Relaxed structures from a DFT study of atomic Cu adsorbed on Al-terminated θ-CuAl2(001) precovered with 15.7 Al per nm²

They can include metastable forms and reference structures, such as a clean host or a free molecule. Learned potentials proposed many of the starting structures, and made any amorphous part.

A slab (Al87Cu25), relaxed in rev-vdW-DF2 with the first 48 atoms held:
112
Lattice="12.0884 0 0 0 12.0884 0 0 0 25" pbc="T T F"
Al 3.979 0.957 6
Al 10.023 0.957 6
Al 0.957 2.065 6
Al 7.001 2.065 6
Al 5.088 3.979 6
Al 11.132 3.979 6
Al 2.065 5.088 6
Al 8.11 5.088 6
Al 3.979 7.001 6
Al 10.023 7.001 6
Al 0.957 8.11 6
Al 7.001 8.11 6
Al 5.088 10.023 6
Al 11.132 10.023 6
Al 2.065 11.132 6
Al 8.11 11.132 6
Cu 0 0 7.218
Cu 6.044 0 7.218
Cu 3.022 3.022 7.218
Cu 9.066 3.022 7.218
Cu 0 6.044 7.218
Cu 6.044 6.044 7.218
Cu 3.022 9.066 7.218
Cu 9.066 9.066 7.218
Al 2.065 0.957 8.435
Al 8.11 0.957 8.435
Al 5.088 2.065 8.435
Al 11.132 2.065 8.435
Al 0.957 3.979 8.435
Al 7.001 3.979 8.435
Al 3.979 5.088 8.435
Al 10.023 5.088 8.435
Al 2.065 7.001 8.435
Al 8.11 7.001 8.435
Al 5.088 8.11 8.435
Al 11.132 8.11 8.435
Al 0.957 10.023 8.435
Al 7.001 10.023 8.435
Al 3.979 11.132 8.435
Al 10.023 11.132 8.435
Cu 0 0 9.653
Cu 6.044 0 9.653
Cu 3.022 3.022 9.653
Cu 9.066 3.022 9.653
Cu 0 6.044 9.653
Cu 6.044 6.044 9.653
Cu 3.022 9.066 9.653
Cu 9.066 9.066 9.653
Al 9.983 6.99 10.746
Al 9.98 0.918 10.79
Al 3.976 0.954 10.791
Al 0.962 2.066 10.797
Al 7.017 2.092 10.833
Al 5.061 4.024 10.837
Al 11.161 3.958 10.802
Al 2.085 5.106 10.85
Al 8.06 5.078 10.829
Al 1.012 8.058 10.836
Al 6.978 8.128 10.836
Al 5.121 10.014 10.84
Al 11.145 10.006 10.783
Al 2.098 11.132 10.774
Al 3.995 7.003 10.896
Al 8.089 11.121 10.871
Cu 6.102 0.031 12.146
Cu 2.971 3.027 12.123
Cu 9.104 3.054 12.118
Cu 0.011 6.01 12.12
Cu 3.063 9.049 12.143
Cu 9.073 9.136 12.149
Cu 0.022 12.046 12.092
Cu 6.012 6.042 12.169
Al 5.133 2.206 12.946
Al 11.208 2.042 13.002
Al 9.888 5.268 12.972
Al 11.18 8.117 12.959
Al 0.934 9.967 12.997
Al 2.092 0.881 13.066
Al 3.922 5.089 13.246
Al 7.982 7.153 13.177
Al 4.064 11.112 13.163
Al 10.04 11.219 13.206
Al 8.181 1.068 13.316
Al 0.955 4.03 13.303
Al 7.105 3.973 13.266
Al 2.052 6.977 13.327
Al 5.118 8.173 13.357
Al 7.065 10.129 13.424
Al 5.93 0.319 14.741
Al 2.948 2.819 14.785
Al 9.586 3.31 14.836
Al 11.767 6.122 14.774
Al 9.362 8.989 14.782
Al 2.861 9.264 14.78
Al 6.049 5.944 14.851
Al 0.336 11.761 14.983
Al 9.964 0.684 15.428
Al 0.094 2.361 15.44
Al 0.065 8.932 15.353
Al 3.061 0.069 15.517
Al 5.512 3.035 15.461
Al 9.062 6.18 15.478
Al 6.943 8.365 15.655
Cu 7.582 4.237 15.809
Al 3.82 5.046 16.108
Al 7.715 1.735 16.224
Al 1.245 4.515 16.237
Al 1.799 7.151 16.221
Al 5.003 10.359 16.229
Al 7.793 10.953 16.166
Al 4.443 7.674 16.269
Al 10.502 10.525 16.699

A slab (Al87Cu25), relaxed in rev-vdW-DF2 with the first 48 atoms held:
112
Lattice="12.0884 0 0 0 12.0884 0 0 0 25" pbc="T T F"
Al 3.979 0.957 6
Al 10.023 0.957 6
Al 0.957 2.065 6
Al 7.001 2.065 6
Al 5.088 3.979 6
Al 11.132 3.979 6
Al 2.065 5.088 6
Al 8.11 5.088 6
Al 3.979 7.001 6
Al 10.023 7.001 6
Al 0.957 8.11 6
Al 7.001 8.11 6
Al 5.088 10.023 6
Al 11.132 10.023 6
Al 2.065 11.132 6
Al 8.11 11.132 6
Cu 0 0 7.218
Cu 6.044 0 7.218
Cu 3.022 3.022 7.218
Cu 9.066 3.022 7.218
Cu 0 6.044 7.218
Cu 6.044 6.044 7.218
Cu 3.022 9.066 7.218
Cu 9.066 9.066 7.218
Al 2.065 0.957 8.435
Al 8.11 0.957 8.435
Al 5.088 2.065 8.435
Al 11.132 2.065 8.435
Al 0.957 3.979 8.435
Al 7.001 3.979 8.435
Al 3.979 5.088 8.435
Al 10.023 5.088 8.435
Al 2.065 7.001 8.435
Al 8.11 7.001 8.435
Al 5.088 8.11 8.435
Al 11.132 8.11 8.435
Al 0.957 10.023 8.435
Al 7.001 10.023 8.435
Al 3.979 11.132 8.435
Al 10.023 11.132 8.435
Cu 0 0 9.653
Cu 6.044 0 9.653
Cu 3.022 3.022 9.653
Cu 9.066 3.022 9.653
Cu 0 6.044 9.653
Cu 6.044 6.044 9.653
Cu 3.022 9.066 9.653
Cu 9.066 9.066 9.653
Al 3.976 0.939 10.786
Al 10.01 0.935 10.841
Al 7.051 2.034 10.837
Al 5.074 4.011 10.822
Al 11.15 3.96 10.816
Al 2.087 5.1 10.841
Al 8.121 5.101 10.769
Al 10.009 6.99 10.769
Al 0.988 8.059 10.837
Al 6.979 8.132 10.83
Al 5.102 10.009 10.832
Al 11.1 10.036 10.822
Al 2.083 11.134 10.786
Al 0.944 2.078 10.85
Al 3.975 7.002 10.874
Al 8.108 11.136 10.874
Cu 6.09 0.004 12.142
Cu 3.031 3.017 12.115
Cu 9.089 2.999 12.115
Cu 0.023 6.02 12.114
Cu 6.022 6.078 12.127
Cu 3.019 9.021 12.142
Cu 9.033 9.089 12.127
Cu 0.005 12.079 12.116
Al 5.191 2.147 12.955
Al 7.03 3.991 13.023
Al 11.12 8.08 13.023
Al 0.876 9.919 12.955
Al 2.111 0.911 13.119
Al 10.039 5.071 13.091
Al 8.116 6.995 13.109
Al 4.043 11.068 13.133
Al 11.132 2.013 13.237
Al 1.008 3.978 13.237
Al 3.919 5.131 13.283
Al 9.979 11.192 13.283
Al 8.168 0.981 13.366
Al 2.041 6.941 13.365
Al 5.059 8.118 13.359
Al 6.994 10.053 13.359
Al 3.3 2.83 14.719
Al 6.175 5.896 14.738
Al 9.216 8.934 14.738
Al 0.191 11.808 14.719
Al 5.875 0.288 14.797
Al 2.736 9.234 14.796
Al 8.954 3.279 14.858
Al 11.832 6.155 14.858
Cu 11.485 3.623 15.126
Al 6.085 3.085 15.424
Al 12.028 9.024 15.423
Al 9.054 6.057 15.506
Al 5.166 9.946 15.611
Al 3.097 12.011 15.555
Al 1.157 1.864 15.971
Al 10.566 1.436 16.075
Al 1.583 4.542 16.076
Al 7.666 10.676 16.146
Al 4.438 7.447 16.15
Al 7.876 1.279 16.32
Al 4.232 4.797 16.312
Al 1.746 7.231 16.318
Al 7.173 7.939 16.254
Al 10.317 10.875 16.314

A slab (Al87Cu25), relaxed in rev-vdW-DF2 with the first 48 atoms held:
112
Lattice="12.0884 0 0 0 12.0884 0 0 0 25" pbc="T T F"
Al 3.979 0.957 6
Al 10.023 0.957 6
Al 0.957 2.065 6
Al 7.001 2.065 6
Al 5.088 3.979 6
Al 11.132 3.979 6
Al 2.065 5.088 6
Al 8.11 5.088 6
Al 3.979 7.001 6
Al 10.023 7.001 6
Al 0.957 8.11 6
Al 7.001 8.11 6
Al 5.088 10.023 6
Al 11.132 10.023 6
Al 2.065 11.132 6
Al 8.11 11.132 6
Cu 0 0 7.218
Cu 6.044 0 7.218
Cu 3.022 3.022 7.218
Cu 9.066 3.022 7.218
Cu 0 6.044 7.218
Cu 6.044 6.044 7.218
Cu 3.022 9.066 7.218
Cu 9.066 9.066 7.218
Al 2.065 0.957 8.435
Al 8.11 0.957 8.435
Al 5.088 2.065 8.435
Al 11.132 2.065 8.435
Al 0.957 3.979 8.435
Al 7.001 3.979 8.435
Al 3.979 5.088 8.435
Al 10.023 5.088 8.435
Al 2.065 7.001 8.435
Al 8.11 7.001 8.435
Al 5.088 8.11 8.435
Al 11.132 8.11 8.435
Al 0.957 10.023 8.435
Al 7.001 10.023 8.435
Al 3.979 11.132 8.435
Al 10.023 11.132 8.435
Cu 0 0 9.653
Cu 6.044 0 9.653
Cu 3.022 3.022 9.653
Cu 9.066 3.022 9.653
Cu 0 6.044 9.653
Cu 6.044 6.044 9.653
Cu 3.022 9.066 9.653
Cu 9.066 9.066 9.653
Al 3.972 0.942 10.772
Al 10.007 0.942 10.84
Al 7.018 2.042 10.825
Al 0.938 2.084 10.825
Al 5.04 4.017 10.838
Al 11.144 3.966 10.843
Al 2.081 5.105 10.839
Al 8.116 5.106 10.786
Al 10.004 6.995 10.786
Al 0.98 8.092 10.825
Al 6.983 8.128 10.838
Al 5.105 10.006 10.831
Al 11.093 10.07 10.838
Al 2.08 11.138 10.773
Al 3.976 7.002 10.875
Al 8.108 11.135 10.874
Cu 12.078 0.023 12.11
Cu 2.999 3.032 12.11
Cu 9.061 3.02 12.116
Cu 0.002 6.05 12.116
Cu 6.002 6.068 12.146
Cu 3.026 9.037 12.122
Cu 9.041 9.108 12.146
Cu 6.074 12.084 12.122
Al 5.077 2.092 13.008
Al 6.92 3.933 12.971
Al 11.175 8.19 12.971
Al 0.929 10.033 13.008
Al 2.08 0.942 13.1
Al 10.002 5.11 13.115
Al 4.009 11.101 13.105
Al 11.091 2.057 13.235
Al 0.967 4.02 13.234
Al 8.066 7.045 13.162
Al 8.189 0.902 13.28
Al 2.121 6.92 13.28
Al 3.926 5.036 13.365
Al 5.071 8.107 13.362
Al 7.003 10.04 13.363
Al 10.073 11.185 13.363
Al 5.932 0.237 14.748
Al 8.815 3.204 14.725
Al 11.909 6.296 14.723
Al 2.783 9.179 14.748
Al 6.2 5.839 14.769
Al 9.269 8.913 14.768
Al 3.155 2.727 14.869
Al 0.292 11.957 14.866
Cu 0.617 2.408 15.121
Al 6.053 3.009 15.42
Al 0.01 9.059 15.421
Al 3.093 12.015 15.512
Al 9.043 6.061 15.584
Al 5.154 9.955 15.637
Al 10.96 4.153 16.012
Al 10.523 1.477 16.062
Al 1.55 4.591 16.056
Al 4.446 7.418 16.129
Al 7.69 10.662 16.134
Al 7.158 7.952 16.207
Al 7.876 1.244 16.33
Al 4.231 4.746 16.317
Al 1.775 7.239 16.332
Al 10.361 10.883 16.314

A slab (Al87Cu25), relaxed in rev-vdW-DF2 with the first 48 atoms held:
112
Lattice="12.0884 0 0 0 12.0884 0 0 0 25" pbc="T T F"
Al 3.979 0.957 6
Al 10.023 0.957 6
Al 0.957 2.065 6
Al 7.001 2.065 6
Al 5.088 3.979 6
Al 11.132 3.979 6
Al 2.065 5.088 6
Al 8.11 5.088 6
Al 3.979 7.001 6
Al 10.023 7.001 6
Al 0.957 8.11 6
Al 7.001 8.11 6
Al 5.088 10.023 6
Al 11.132 10.023 6
Al 2.065 11.132 6
Al 8.11 11.132 6
Cu 0 0 7.218
Cu 6.044 0 7.218
Cu 3.022 3.022 7.218
Cu 9.066 3.022 7.218
Cu 0 6.044 7.218
Cu 6.044 6.044 7.218
Cu 3.022 9.066 7.218
Cu 9.066 9.066 7.218
Al 2.065 0.957 8.435
Al 8.11 0.957 8.435
Al 5.088 2.065 8.435
Al 11.132 2.065 8.435
Al 0.957 3.979 8.435
Al 7.001 3.979 8.435
Al 3.979 5.088 8.435
Al 10.023 5.088 8.435
Al 2.065 7.001 8.435
Al 8.11 7.001 8.435
Al 5.088 8.11 8.435
Al 11.132 8.11 8.435
Al 0.957 10.023 8.435
Al 7.001 10.023 8.435
Al 3.979 11.132 8.435
Al 10.023 11.132 8.435
Cu 0 0 9.653
Cu 6.044 0 9.653
Cu 3.022 3.022 9.653
Cu 9.066 3.022 9.653
Cu 0 6.044 9.653
Cu 6.044 6.044 9.653
Cu 3.022 9.066 9.653
Cu 9.066 9.066 9.653
Al 3.965 0.936 10.779
Al 10.001 0.932 10.819
Al 0.955 2.071 10.803
Al 7.029 2.087 10.812
Al 5.065 4.029 10.816
Al 11.159 3.959 10.81
Al 8.076 5.082 10.826
Al 9.998 6.995 10.754
Al 0.999 8.057 10.845
Al 6.979 8.139 10.822
Al 5.109 10.017 10.835
Al 11.144 10.01 10.805
Al 2.084 11.122 10.789
Al 2.079 5.093 10.852
Al 3.976 6.994 10.882
Al 8.098 11.136 10.868
Cu 6.083 0.022 12.131
Cu 2.997 3.017 12.107
Cu 9.109 3.05 12.13
Cu 0.024 5.989 12.136
Cu 6.014 6.046 12.135
Cu 3.039 9.038 12.134
Cu 0.02 12.063 12.106
Cu 9.076 9.15 12.157
Al 5.184 2.22 12.856
Al 9.923 5.245 12.99
Al 11.172 8.085 13
Al 0.916 9.973 13.018
Al 2.099 0.903 13.069
Al 11.232 2.074 13.065
Al 8.038 7.13 13.127
Al 4.039 11.098 13.151
Al 8.152 1.045 13.294
Al 1.059 4.017 13.342
Al 7.124 3.978 13.293
Al 3.903 5.075 13.287
Al 2.05 6.954 13.34
Al 5.129 8.232 13.28
Al 10.042 11.227 13.252
Al 7.067 10.176 13.422
Al 5.813 0.366 14.748
Al 6.046 6.032 14.666
Al 3.194 2.71 14.802
Al 9.428 3.335 14.849
Al 11.818 6.058 14.829
Al 9.335 8.985 14.799
Al 2.856 9.19 14.762
Al 0.263 11.902 14.923
Cu 5.676 2.888 15.132
Al 9.906 0.787 15.438
Al 0.048 8.965 15.37
Al 0.018 2.579 15.523
Al 9.079 6.193 15.454
Al 2.966 12.068 15.515
Al 6.881 8.395 15.62
Al 1.649 4.549 16.111
Al 4.947 10.308 16.149
Al 7.742 10.982 16.125
Al 4.42 7.512 16.25
Al 7.592 1.702 16.269
Al 4.36 4.735 16.303
Al 1.759 7.202 16.309
Al 7.319 4.361 16.377
Al 10.47 10.609 16.641
